Relaxed structures from a DFT study of a proton bound to O at the 180° domain wall on (010) in polar orthorhombic (Pca21) HfO2

They can include metastable forms and reference structures, such as a clean host or a free molecule. Learned potentials proposed many of the starting structures, and made any amorphous part.

The defect with the wall at one place (HHf72O144, charge +1), relaxed in r2SCAN+rVV10:
217
Lattice="5.0433 5.2312 0 -5.0433 5.2312 0 -0.0006 0.0002 45.3435" pbc="T T T"
O -1.307 1.548 0.011
O 1.216 3.772 0.015
O -3.825 6.304 0.001
O 1.218 6.304 0.001
O -1.307 6.779 0.011
O 1.215 9.003 0.015
Hf 0.033 2.521 1.221
Hf -2.497 5.315 1.218
Hf 2.546 5.315 1.218
Hf 0.033 7.752 1.221
O 1.751 1.877 2.242
O -0.767 5.943 2.237
O 4.276 5.943 2.237
O 1.751 7.108 2.242
O -0.845 3.359 2.836
O -3.364 4.461 2.836
O 1.679 4.461 2.836
O -0.845 8.59 2.836
Hf -2.578 2.755 3.885
Hf 2.465 2.755 3.885
Hf -0.057 5.064 3.881
Hf -0.057 10.295 3.881
O -1.309 1.393 4.873
O -3.83 6.421 4.873
O 1.213 6.42 4.873
O -1.309 6.625 4.873
O 1.219 3.812 5.252
O -1.302 4.002 5.251
O 3.741 4.002 5.251
O 1.219 9.043 5.252
Hf -0.046 2.433 6.222
Hf -2.569 5.376 6.224
Hf 2.474 5.376 6.224
Hf -0.047 7.664 6.222
O 1.774 1.902 7.216
O -0.746 5.903 7.216
O 4.297 5.903 7.216
O 1.774 7.133 7.216
O -0.748 3.281 7.934
O -3.268 4.521 7.934
O 1.775 4.521 7.934
O -0.748 8.513 7.934
Hf -2.578 2.762 8.902
Hf 2.466 2.762 8.902
Hf -0.057 5.037 8.9
Hf -0.057 10.268 8.9
O -3.846 6.433 9.88
O 1.197 6.433 9.88
O -1.325 6.593 9.881
O 3.718 6.593 9.88
O 1.209 3.815 10.288
O -1.311 3.98 10.288
O 3.732 3.98 10.288
O 1.209 9.046 10.288
Hf -0.06 2.419 11.227
Hf -2.582 5.372 11.228
Hf 2.461 5.372 11.228
Hf -0.06 7.65 11.227
O 1.768 1.894 12.23
O -0.752 5.893 12.23
O 4.291 5.893 12.229
O 1.769 7.126 12.229
O -0.74 3.265 12.957
O -3.261 4.518 12.956
O 1.781 4.517 12.957
O -0.741 8.498 12.956
Hf -2.576 2.753 13.909
Hf 2.464 2.755 13.908
Hf -0.056 5.026 13.908
Hf -0.055 10.259 13.905
O -3.849 6.424 14.9
O 1.193 6.424 14.897
O -1.329 6.585 14.9
O 3.714 6.583 14.902
O 1.214 3.803 15.309
O -1.309 3.975 15.305
O 3.735 3.973 15.303
O 1.212 9.034 15.304
Hf -0.062 2.41 16.242
Hf -2.585 5.362 16.235
Hf 2.464 5.359 16.236
Hf -0.067 7.647 16.231
O 1.743 7.101 17.249
O 1.756 1.876 17.263
O -0.768 5.9 17.261
O 4.278 5.893 17.261
O -0.739 3.27 17.963
O -3.265 4.509 17.962
O 1.788 4.506 17.977
O -0.738 8.499 17.971
Hf -2.58 2.738 18.891
Hf 2.494 2.736 18.916
Hf -0.023 5.042 18.907
Hf -0.04 10.258 18.933
O 1.209 6.393 19.948
O 3.71 6.598 19.91
O -3.842 6.394 19.98
O -1.309 6.609 19.953
O 1.249 3.752 20.349
O -1.284 3.987 20.284
O 3.757 3.996 20.338
O 1.244 8.994 20.294
Hf -0.146 2.442 21.231
Hf -2.539 5.296 21.248
Hf 2.481 5.376 21.293
Hf -0.029 7.666 21.311
H 2.155 2.723 21.766
O 1.823 1.963 22.279
O -0.806 5.943 22.344
O 4.275 5.968 22.32
O 1.74 7.094 22.34
O -0.75 3.314 22.925
O -3.298 4.556 22.923
O 1.804 4.474 22.958
O -0.751 8.522 22.983
Hf -2.488 2.716 23.995
Hf 0.075 5.116 23.956
Hf 0.013 10.353 23.981
Hf 2.595 2.707 24.14
O -3.736 6.378 25.049
O 1.282 6.38 25.122
O -1.24 1.495 25.166
O 1.193 3.686 25.234
O -1.323 4.196 25.158
O 3.696 4.185 25.206
O 1.2 8.931 25.188
O -1.248 6.726 25.281
Hf -2.623 5.195 26.415
Hf -0.175 2.749 26.465
Hf 2.375 5.188 26.456
Hf -0.105 8.001 26.483
O -1.858 3.418 27.432
O 0.668 4.547 27.443
O -4.356 4.564 27.416
O 3.223 3.42 27.463
O 0.812 1.881 27.981
O -1.732 6.057 28.014
O 3.34 6.089 27.979
O 0.821 7.097 28
Hf -0.023 0.194 29.096
Hf -0.034 5.425 29.114
Hf -2.547 7.736 29.106
Hf 2.501 7.74 29.116
O 1.202 3.852 30.061
O -1.318 4.075 30.062
O 3.728 4.084 30.064
O 1.202 9.085 30.052
O -1.291 1.445 30.428
O -3.817 6.482 30.426
O 1.232 6.488 30.432
O -1.293 6.678 30.439
Hf 2.475 5.104 31.45
Hf -0.046 2.82 31.453
Hf -2.571 5.107 31.451
Hf -0.047 8.056 31.452
O -1.875 3.34 32.401
O 3.171 3.341 32.405
O -4.392 4.583 32.403
O 0.649 4.582 32.403
O 0.672 1.952 33.115
O -1.852 5.965 33.117
O 3.195 5.968 33.114
O 0.669 7.184 33.116
Hf -0.033 0.202 34.13
Hf -0.033 5.433 34.128
Hf -2.553 7.714 34.128
Hf 2.489 7.714 34.126
O 1.217 3.87 35.068
O -1.304 4.04 35.067
O 3.739 4.041 35.069
O 1.216 9.102 35.068
O -1.291 1.421 35.471
O -3.812 6.49 35.472
O 1.232 6.49 35.471
O -1.29 6.652 35.473
Hf -0.037 2.815 36.457
Hf -2.559 5.091 36.456
Hf 2.484 5.091 36.456
Hf -0.037 8.047 36.458
O -1.868 3.332 37.421
O 3.175 3.332 37.421
O -4.388 4.571 37.422
O 0.655 4.571 37.422
O 0.655 1.948 38.138
O -1.865 5.951 38.138
O 3.178 5.952 38.138
O 0.655 7.179 38.138
Hf -0.045 0.188 39.135
Hf -0.046 5.42 39.135
Hf -2.566 7.708 39.133
Hf 2.477 7.708 39.133
O 1.209 3.85 40.103
O -1.312 4.041 40.103
O 3.731 4.041 40.103
O 1.209 9.082 40.103
O -1.304 1.432 40.482
O -3.825 6.459 40.482
O 1.218 6.459 40.482
O -1.304 6.663 40.482
Hf -0.035 2.788 41.476
Hf -2.558 5.098 41.472
Hf 2.486 5.098 41.472
Hf -0.035 8.019 41.476
O -1.772 3.39 42.519
O -4.292 4.495 42.518
O 0.751 4.495 42.518
O -1.772 8.621 42.518
O 0.677 1.91 43.118
O -1.842 5.976 43.114
O 3.201 5.976 43.114
O 0.677 7.141 43.118
Hf 2.407 2.537 44.139
Hf -0.124 5.332 44.136
Hf 4.92 5.332 44.136
Hf 2.407 7.769 44.139
O -1.309 4.081 45.338
O 3.734 4.081 45.338

The defect with the wall at one place (HHf72O144, charge +1), relaxed in r2SCAN+rVV10:
217
Lattice="5.0433 5.2312 0 -5.0433 5.2312 0 -0.0006 0.0002 45.3435" pbc="T T T"
O -1.311 1.543 0.008
O 1.211 3.767 0.009
O -1.311 4.076 0.003
O 3.732 4.076 0.003
O -3.831 6.3 0.004
O 1.212 6.3 0.004
O -1.311 6.774 0.008
O 1.211 8.998 0.008
Hf 0.026 2.521 1.22
Hf -2.499 5.316 1.219
Hf 2.544 5.316 1.219
Hf 0.026 7.752 1.22
O 1.748 1.882 2.241
O -0.772 5.948 2.239
O 4.271 5.948 2.239
O 1.748 7.114 2.241
O -0.846 3.363 2.838
O -3.367 4.466 2.837
O 1.677 4.467 2.837
O -0.846 8.594 2.837
Hf -2.58 2.76 3.885
Hf 2.464 2.76 3.884
Hf -0.059 5.069 3.883
Hf -0.058 10.301 3.883
O -1.31 1.4 4.875
O -3.832 6.427 4.875
O 1.212 6.427 4.874
O -1.31 6.631 4.875
O 1.219 3.818 5.253
O -1.302 4.008 5.253
O 3.741 4.008 5.253
O 1.219 9.049 5.253
Hf -0.047 2.44 6.223
Hf -2.569 5.384 6.224
Hf 2.474 5.384 6.224
Hf -0.047 7.671 6.223
O 1.775 1.911 7.218
O -0.746 5.912 7.218
O 4.297 5.912 7.218
O 1.775 7.142 7.218
O -0.746 3.291 7.936
O -3.267 4.53 7.936
O 1.776 4.53 7.936
O -0.746 8.522 7.936
Hf -2.576 2.773 8.902
Hf 2.468 2.773 8.902
Hf -0.054 5.047 8.901
Hf -0.054 10.278 8.901
O -1.322 1.373 9.883
O -3.843 6.445 9.883
O 1.2 6.445 9.883
O -1.322 6.604 9.883
O 1.213 3.827 10.29
O -1.308 3.991 10.29
O 3.735 3.991 10.291
O 1.213 9.058 10.29
Hf -0.057 2.431 11.229
Hf -2.578 5.385 11.229
Hf 2.465 5.385 11.229
Hf -0.056 7.662 11.229
O 1.773 1.908 12.232
O -0.748 5.907 12.233
O 4.295 5.907 12.232
O 1.774 7.14 12.232
O -0.734 3.28 12.96
O -3.256 4.532 12.959
O 1.787 4.532 12.96
O -0.735 8.512 12.96
Hf -2.571 2.77 13.91
Hf 2.47 2.771 13.909
Hf -0.05 5.042 13.91
Hf -0.049 10.274 13.908
O -3.843 6.442 14.901
O 1.199 6.442 14.899
O -1.323 6.601 14.902
O 3.72 6.599 14.903
O 1.221 3.822 15.313
O -1.302 3.99 15.309
O 3.742 3.989 15.307
O 1.219 9.053 15.307
Hf -0.055 2.427 16.243
Hf -2.577 5.381 16.236
Hf 2.472 5.379 16.237
Hf -0.058 7.664 16.234
O 1.761 7.127 17.244
O 1.771 1.9 17.259
O -0.752 5.915 17.26
O 4.293 5.909 17.26
O -0.726 3.288 17.97
O -3.254 4.534 17.969
O 1.797 4.53 17.983
O -0.726 8.518 17.978
Hf -2.574 2.763 18.894
Hf 2.497 2.763 18.914
Hf -0.02 5.059 18.912
Hf -0.035 10.278 18.939
O -1.322 1.38 19.9
O 1.219 6.429 19.93
O -1.304 6.621 19.937
O -3.831 6.432 19.974
O -1.283 3.993 20.294
O 3.758 4.002 20.346
O 1.247 9.039 20.305
O 1.253 3.789 20.365
Hf -0.133 2.451 21.236
Hf -2.522 5.328 21.243
Hf 2.494 5.414 21.293
Hf -0.01 7.674 21.3
H 2.208 2.741 21.692
O -0.692 0.718 22.268
O 1.89 2.01 22.251
O -0.708 5.921 22.271
O 1.831 7.176 22.272
O -0.714 3.329 22.961
O 1.838 4.528 22.999
O -3.24 4.599 22.968
O -0.713 8.552 22.997
Hf -2.526 2.805 23.992
Hf 0.001 5.091 23.98
Hf -0.012 10.322 23.984
Hf 2.549 2.838 24.131
O -3.767 6.489 24.915
O -1.257 1.431 24.953
O 1.271 6.468 24.951
O -1.239 6.664 24.981
O -1.275 4.054 25.313
O 1.244 9.087 25.321
O 1.243 3.87 25.373
O 3.769 4.053 25.357
Hf -2.538 5.404 26.348
Hf -0.031 2.489 26.352
Hf 2.495 5.424 26.366
Hf 0.002 7.718 26.367
O 1.736 1.903 27.34
O -0.788 5.995 27.368
O 4.259 5.999 27.36
O 1.74 7.134 27.366
O -0.762 3.366 27.97
O -3.283 4.533 27.967
O 1.773 4.541 27.99
O -0.755 8.59 27.979
Hf -2.486 2.733 29.035
Hf 2.55 2.727 29.019
Hf 0.03 5.163 29.029
Hf 0.027 10.39 29.024
O -1.256 1.489 30.18
O 1.188 3.696 30.211
O -1.333 4.186 30.212
O 3.71 4.184 30.212
O -3.778 6.396 30.176
O 1.263 6.401 30.189
O -1.26 6.721 30.183
O 1.189 8.934 30.209
Hf -0.132 2.724 31.458
Hf -2.657 5.161 31.456
Hf 2.388 5.154 31.456
Hf -0.131 7.955 31.454
O -1.848 3.365 32.449
O 3.197 3.365 32.452
O 0.675 4.511 32.452
O 0.675 9.744 32.45
O 0.789 1.846 33.015
O -1.735 6.026 33.019
O 3.308 6.027 33.016
O 0.784 7.08 33.019
Hf -0.037 0.163 34.113
Hf -0.037 5.395 34.114
Hf -2.557 7.709 34.113
Hf 2.485 7.71 34.111
O 1.198 3.824 35.077
O -1.323 4.046 35.077
O 3.72 4.047 35.078
O 1.198 9.056 35.077
O -1.307 1.417 35.446
O -3.829 6.453 35.447
O 1.215 6.454 35.448
O -1.307 6.648 35.448
Hf -0.056 2.79 36.456
Hf -2.578 5.078 36.456
Hf 2.465 5.078 36.456
Hf -0.055 8.021 36.457
O -1.874 3.319 37.425
O 3.17 3.319 37.426
O 0.648 4.547 37.426
O 0.649 9.778 37.426
O 0.657 1.924 38.128
O -1.864 5.94 38.128
O 3.18 5.941 38.128
O 0.657 7.155 38.128
Hf -0.054 0.17 39.132
Hf -0.054 5.401 39.132
Hf -2.575 7.693 39.131
Hf 2.468 7.693 39.131
O 1.2 3.832 40.104
O -1.321 4.028 40.104
O 3.722 4.028 40.104
O 1.2 9.063 40.104
O -1.313 1.418 40.478
O -3.835 6.442 40.478
O 1.209 6.442 40.478
O -1.314 6.649 40.478
Hf -0.044 2.773 41.474
Hf -2.566 5.085 41.472
Hf 2.477 5.084 41.472
Hf -0.044 8.004 41.474
O -1.777 3.377 42.519
O -4.298 4.479 42.519
O 0.745 4.479 42.519
O -1.777 8.608 42.519
O 0.673 1.894 43.115
O -1.847 5.962 43.114
O 3.196 5.962 43.114
O 0.673 7.125 43.115
Hf 2.398 2.527 44.137
Hf -0.127 5.322 44.137
Hf 4.917 5.322 44.137
Hf 2.398 7.759 44.137
